Relaxed crystal structures

CuMnF4 (P2/c), relaxed in r2SCAN+U:
{"group": "P2/c", "cell": {"a": 4.814, "b": 5.814, "c": 5.201, "beta": 91.39}, "sites": [["Cu", "2e", 0, 0.1546, 0.25], ["Mn", "2f", 0.5, 0.6591, 0.25], ["F", "4g", 0.2203, 0.1233, 0.5564], ["F", "4g", 0.2707, 0.378, 0.0813]]}

CuFeF4 (P21/c), relaxed in r2SCAN+U:
{"group": "P2_1/c", "cell": {"a": 5.041, "b": 5.275, "c": 4.936, "beta": 90.56}, "sites": [["Cu", "2a", 0, 0, 0], ["Fe", "2d", 0.5, 0, 0.5], ["F", "4e", 0.1747, 0.1342, 0.3168], ["F", "4e", 0.3236, 0.6451, 0.356]]}

CuMnF4 (P21/c), relaxed in r2SCAN+U:
{"group": "P2_1/c", "cell": {"a": 5.116, "b": 5.264, "c": 5.017, "beta": 90.53}, "sites": [["Cu", "2a", 0, 0, 0], ["Mn", "2d", 0.5, 0, 0.5], ["F", "4e", 0.1762, 0.1445, 0.7028], ["F", "4e", 0.321, 0.6472, 0.6435]]}
